Relaxed structures: P2/c ScTaO4(010) on R-3c RhF3(01-12)

1 cell of ScTaO4(010) on 1 of RhF3(01-12), with [100] along [2-1-10]; the film is strained by +4.4% and +0.3% in the plane and −1.6% along its normal. The learned potential PET-MAD placed the film on the substrate, for up to three pairs of terminations. DFT then relaxed up to 6 Å on each side of the interface, with the rest of the substrate held and the rest of the film rigid, and the same atoms of each slab alone.

The interface (42 F, 32 O, 14 Rh, 8 Sc and 8 Ta atoms), relaxed in r2SCAN+rVV10:
104
Lattice="4.8371 0 0 0 5.3081 0 0 0 60.48" pbc="T T F"
F 3.963 2.93 7.061
F 0.718 1.021 8.09
F 1.485 3.679 8.1
Rh 2.314 0.04 8.755
Rh 4.74 2.705 8.752
F 3.14 1.742 9.375
F 3.956 4.407 9.362
F 0.8 2.485 10.559
F 1.562 5.141 10.559
F 4.045 0.551 11.724
F 3.219 3.203 11.728
Rh 0.004 2.254 12.341
Rh 2.422 4.909 12.335
F 1.627 1.304 12.954
F 0.791 3.958 12.954
F 4.001 2.025 14.12
F 3.254 4.679 14.12
F 0.791 0.093 15.286
F 1.627 2.747 15.286
Rh 0 1.8 15.901
Rh 2.419 4.454 15.901
F 3.21 0.854 16.517
F 4.046 3.508 16.517
F 0.836 1.575 17.682
F 1.583 4.229 17.682
F 3.21 2.296 18.848
F 4.046 4.951 18.848
Rh 0 1.35 19.464
Rh 2.419 4.004 19.464
F 1.627 0.404 20.079
F 0.791 3.058 20.079
F 4.001 1.125 21.245
F 3.254 3.779 21.245
F 1.627 1.846 22.411
F 0.791 4.5 22.411
Rh 0 0.9 23.026
Rh 2.419 3.554 23.026
F 4.046 2.608 23.641
F 3.21 5.262 23.641
F 0.836 0.675 24.807
F 1.583 3.329 24.807
F 3.21 1.396 25.973
F 4.046 4.05 25.973
Rh 4.834 0.447 26.579
Rh 2.421 3.101 26.589
F 0.783 2.16 27.183
F 1.624 4.809 27.19
F 4.015 0.182 28.361
F 3.265 2.877 28.367
F 1.728 1.017 29.399
F 0.926 3.613 29.524
Rh 0.193 0.034 30.053
Rh 2.493 2.641 30.21
F 4.258 1.791 30.519
F 3.501 4.27 30.867
F 1.299 5.223 31.659
O 1.787 2.595 32.168
O 4.044 0.844 32.763
Sc 2.875 4.47 32.947
Ta 0.582 1.789 33.5
O 4.411 3.485 33.865
O 1.674 0.227 34.117
O 1.676 2.854 35.049
O 4.418 0.825 35.277
Ta 0.55 4.457 35.577
Sc 2.944 1.746 36.365
O 4.108 3.568 36.657
O 1.834 5.216 36.744
O 4.11 0.919 38.01
O 1.833 2.564 38.014
Sc 2.969 4.396 38.31
Ta 0.55 1.742 39.156
O 1.591 0.076 39.527
O 4.353 3.413 39.526
O 4.348 0.755 40.748
O 1.59 2.729 40.75
Ta 0.549 4.396 41.119
Sc 2.967 1.74 41.967
O 4.109 3.572 42.265
O 1.831 5.219 42.264
O 4.11 0.919 43.593
O 1.833 2.564 43.596
Sc 2.969 4.396 43.893
Ta 0.55 1.742 44.739
O 1.591 0.076 45.11
O 4.353 3.413 45.109
O 4.348 0.755 46.331
O 1.59 2.729 46.333
Ta 0.549 4.396 46.702
Sc 2.967 1.74 47.549
O 4.109 3.572 47.848
O 1.831 5.219 47.847
O 4.109 0.911 49.158
O 1.831 2.574 49.161
Sc 2.969 4.397 49.49
Ta 0.551 1.741 50.28
O 1.595 0.107 50.687
O 4.344 3.384 50.687
O 4.301 0.716 51.888
O 1.627 2.763 51.893
Ta 0.541 4.392 52.365
Sc 2.962 1.734 52.899
O 1.709 0.102 53.415
O 4.212 3.376 53.413

The strained slab of P2/c ScTaO4(010) alone (32 O, 8 Sc and 8 Ta atoms), relaxed in r2SCAN+rVV10:
48
Lattice="4.8371 0 0 0 5.3081 0 0 0 34.56" pbc="T T F"
O 4.176 0.634 6.795
O 1.672 2.664 6.796
Sc 2.924 4.302 7.295
Ta 0.505 1.648 7.845
O 1.588 0.013 8.312
O 4.261 3.285 8.313
O 4.301 0.636 9.524
O 1.549 2.662 9.525
Ta 0.505 4.302 9.922
Sc 2.924 1.647 10.721
O 4.063 3.474 11.045
O 1.786 5.13 11.044
O 4.064 0.825 12.36
O 1.788 2.469 12.364
Sc 2.924 4.301 12.66
Ta 0.505 1.648 13.507
O 4.308 3.318 13.877
O 1.546 5.29 13.877
O 4.303 0.66 15.098
O 1.545 2.635 15.1
Ta 0.504 4.302 15.469
Sc 2.922 1.646 16.317
O 4.064 3.478 16.615
O 1.786 5.125 16.614
O 4.064 0.825 17.943
O 1.788 2.469 17.946
Sc 2.924 4.301 18.243
Ta 0.505 1.648 19.089
O 4.308 3.318 19.459
O 1.546 5.29 19.46
O 4.303 0.66 20.68
O 1.545 2.635 20.683
Ta 0.504 4.302 21.052
Sc 2.922 1.646 21.899
O 4.064 3.478 22.198
O 1.786 5.125 22.197
O 4.064 0.817 23.508
O 1.786 2.479 23.511
Sc 2.924 4.302 23.84
Ta 0.506 1.647 24.63
O 1.55 0.012 25.037
O 4.298 3.29 25.037
O 4.256 0.621 26.238
O 1.582 2.668 26.243
Ta 0.496 4.298 26.715
Sc 2.917 1.639 27.249
O 1.664 0.007 27.765
O 4.167 3.281 27.763
